Relaxed surfaces of AlZn6Cu6 (I4/mmm)

Miller indices refer to the conventional cell with roughly a = 2.9 Å, c = 38.4 Å. A slab's termination, or an adsorbate's site, needn't be the most stable one. Unless it was free, the lattice is the bulk crystal's, which may come from another functional.

A (001) slab (1 Al, 6 Cu and 6 Zn atoms), relaxed in r2SCAN:
13
Lattice="2.8935 0 0 0 2.8935 0 0 0 32.0555" pbc="T T F"
Zn 0 0 7.12
Cu 1.447 1.447 8.521
Zn 0 0 10.054
Cu 1.447 1.447 11.554
Zn 0 0 13.022
Cu 1.447 1.447 14.522
Al 0 0 16.028
Cu 1.447 1.447 17.534
Zn 0 0 19.033
Cu 1.447 1.447 20.502
Zn 0 0 22.002
Cu 1.447 1.447 23.535
Zn 0 0 24.936

A (110) slab (5 Al, 30 Cu and 30 Zn atoms), relaxed in r2SCAN:
65
Lattice="4.092 0 0 -2.046 19.5986 0 0 0 22.3239" pbc="T T F"
Zn 0 8.998 6.915
Zn 2.046 10.601 6.915
Al 0 0 6.961
Zn 0 3.031 7.019
Zn 0 5.987 7.014
Zn 2.046 13.612 7.014
Zn 2.046 16.568 7.019
Cu 2.046 1.52 7.122
Cu 2.046 7.487 7.144
Cu 0 12.112 7.144
Cu 0 18.078 7.122
Cu 2.046 4.514 7.178
Cu 0 15.085 7.178
Al 2.046 0 9.084
Cu 0 1.479 9.107
Zn 2.046 3.004 9.142
Cu 0 4.511 9.14
Zn 2.046 6.024 9.149
Cu 0 7.54 9.067
Zn 2.046 9.003 9.115
Zn 0 10.596 9.115
Cu 2.046 12.059 9.067
Zn 0 13.575 9.149
Cu 2.046 15.088 9.14
Zn 0 16.594 9.142
Cu 2.046 18.12 9.107
Al 0 0 11.162
Cu 2.046 1.475 11.162
Zn 0 3 11.162
Cu 2.046 4.517 11.162
Zn 0 6.044 11.162
Cu 2.046 7.514 11.162
Zn 0 8.962 11.162
Zn 2.046 10.637 11.162
Cu 0 12.084 11.162
Zn 2.046 13.555 11.162
Cu 0 15.081 11.162
Zn 2.046 16.598 11.162
Cu 0 18.124 11.162
Al 2.046 0 13.24
Cu 0 1.479 13.217
Zn 2.046 3.004 13.182
Cu 0 4.511 13.184
Zn 2.046 6.024 13.175
Zn 2.046 9.003 13.209
Zn 0 10.596 13.209
Zn 0 13.575 13.175
Cu 2.046 15.088 13.184
Zn 0 16.594 13.182
Cu 2.046 18.12 13.217
Cu 0 7.54 13.257
Cu 2.046 12.059 13.257
Cu 2.046 4.514 15.146
Cu 0 15.085 15.146
Cu 2.046 1.52 15.202
Cu 2.046 7.487 15.18
Cu 0 12.112 15.18
Cu 0 18.078 15.202
Zn 0 3.031 15.305
Zn 0 5.987 15.31
Zn 2.046 13.612 15.31
Zn 2.046 16.568 15.305
Al 0 0 15.363
Zn 0 8.998 15.409
Zn 2.046 10.601 15.409

A (1 0 13) slab (6 Al, 36 Cu and 36 Zn atoms), relaxed in r2SCAN:
78
Lattice="2.8935 0 0 -1.4467 27.163 0 0 0 24.7" pbc="T T F"
Zn 0 6.678 6.882
Zn 1.446 17.199 6.942
Cu 1.446 0.504 7.028
Zn 0 2.597 6.992
Zn 1.447 13.061 7.029
Zn 1.446 25.576 7.042
Zn 1.446 8.893 7.085
Al 1.446 21.395 7.074
Cu 0 10.97 7.212
Cu -0.001 19.307 7.183
Cu 0 23.481 7.196
Cu 1.447 4.655 7.323
Cu 0 15.137 7.271
Zn 0 0.451 9.033
Cu 1.447 2.549 9.132
Cu 0 13.047 9.141
Cu 0 17.226 9.069
Zn 1.447 6.813 9.181
Zn 1.446 10.957 9.232
Al 1.446 19.311 9.237
Zn 1.447 23.456 9.237
Cu 0 25.522 9.211
Cu 0 8.883 9.255
Zn 1.447 15.12 9.32
Cu 0 21.377 9.274
Zn 0 4.62 9.373
Cu 1.447 0.402 11.058
Zn 0 2.48 11.219
Zn 1.447 13.002 11.223
Al 1.447 17.179 11.186
Cu 0 6.734 11.286
Zn 1.447 8.822 11.324
Cu 0 10.909 11.292
Cu 0 23.419 11.306
Zn 1.447 25.497 11.302
Cu 0 15.091 11.445
Cu 0 19.258 11.378
Zn 1.447 21.346 11.351
Zn 1.447 4.676 11.571
Zn 0 0.45 13.129
Zn 1.447 10.942 13.349
Cu 0 13.03 13.322
Cu 0 17.197 13.255
Zn 1.447 6.792 13.398
Cu 0 8.869 13.394
Cu 0 21.379 13.408
Zn 1.447 23.467 13.376
Cu 0 25.554 13.414
Zn 1.447 2.646 13.481
Al 1.447 15.11 13.514
Zn 1.447 19.286 13.477
Cu 0 4.723 13.642
Zn 1.447 0.505 15.327
Cu 0 10.912 15.426
Zn 1.447 17.169 15.38
Cu 0 23.405 15.445
Cu 0 6.767 15.489
Zn 1.447 8.832 15.463
Al 1.447 12.978 15.463
Zn 1.447 21.331 15.468
Zn 1.447 25.475 15.519
Cu 0 2.577 15.568
Cu 0 15.063 15.631
Cu 0 19.242 15.559
Zn 1.447 4.675 15.667
Cu 0 0.47 17.377
Cu 0 17.151 17.429
Cu 0 8.808 17.504
Cu 0.001 12.982 17.517
Cu 0 21.319 17.488
Al 1.447 10.893 17.625
Zn 1.447 23.396 17.615
Zn 1.447 2.529 17.708
Cu 0 4.622 17.672
Zn 1.447 6.713 17.658
Zn 1.447 19.227 17.671
Zn 1.447 15.09 17.758
Zn 0 25.611 17.818

A (112) slab (6 Al, 36 Cu and 36 Zn atoms), relaxed in r2SCAN with the first 28 atoms held:
78
Lattice="4.092 0 0 0 19.7051 0 0 0 26.1748" pbc="T T F"
Zn 2.046 8.272 10.965
Zn 0 9.946 11.14
Cu 2.046 11.423 11.294
Zn 0 12.901 11.448
Cu 2.046 14.377 11.602
Zn 0 15.846 11.756
Cu 2.046 17.352 11.913
Al 0 18.855 12.07
Cu 2.046 0.654 12.227
Zn 0 2.159 12.384
Cu 2.046 3.628 12.537
Zn 0 5.105 12.692
Cu 2.046 6.583 12.846
Zn 0 8.06 13
Zn 2.046 9.734 13.175
Cu 0 11.211 13.329
Zn 2.046 12.688 13.483
Cu 0 14.165 13.637
Zn 2.046 15.634 13.791
Cu 0 17.14 13.948
Al 2.046 18.643 14.105
Cu 0 0.441 14.262
Zn 2.046 1.947 14.419
Cu 0 3.416 14.572
Zn 2.046 4.892 14.726
Cu 0 6.37 14.881
Zn 2.046 7.847 15.035
Zn 0 9.521 15.21
Zn 0 10.626 7.207
Cu 2.046 12.041 7.349
Zn 0 13.441 7.289
Cu 2.046 14.846 7.624
Zn 0 16.343 7.598
Cu 2.046 17.801 7.874
Al 0 19.299 7.882
Cu 2.046 1.059 8.183
Zn 0 2.541 8.224
Cu 2.046 4.006 8.544
Zn 0 5.488 8.544
Zn 0 8.372 8.777
Cu 2.046 6.926 8.852
Zn 2.046 9.995 8.876
Cu 0 11.671 9.366
Zn 2.046 13.163 9.477
Cu 0 14.64 9.556
Zn 2.046 16.114 9.741
Cu 0 17.608 9.886
Al 2.046 19.076 10.008
Cu 0 0.834 10.199
Zn 2.046 2.327 10.357
Cu 0 3.809 10.484
Zn 2.046 5.292 10.687
Cu 0 6.793 10.797
Cu 2.046 11 15.378
Zn 0 12.502 15.488
Cu 2.046 13.984 15.69
Zn 0 15.466 15.818
Cu 2.046 16.959 15.976
Al 0 18.422 16.167
Cu 2.046 0.186 16.288
Zn 0 1.679 16.434
Cu 2.046 3.153 16.619
Zn 0 4.63 16.698
Cu 2.046 6.122 16.809
Zn 0 7.798 17.299
Cu 0 10.867 17.322
Zn 2.046 9.422 17.398
Zn 2.046 12.305 17.631
Cu 0 13.788 17.631
Zn 2.046 15.253 17.951
Cu 0 16.734 17.992
Al 2.046 18.199 18.293
Cu 0 19.697 18.301
Zn 2.046 1.451 18.577
Cu 0 2.947 18.551
Cu 0 5.753 18.825
Zn 2.046 4.352 18.886
Zn 2.046 7.168 18.968
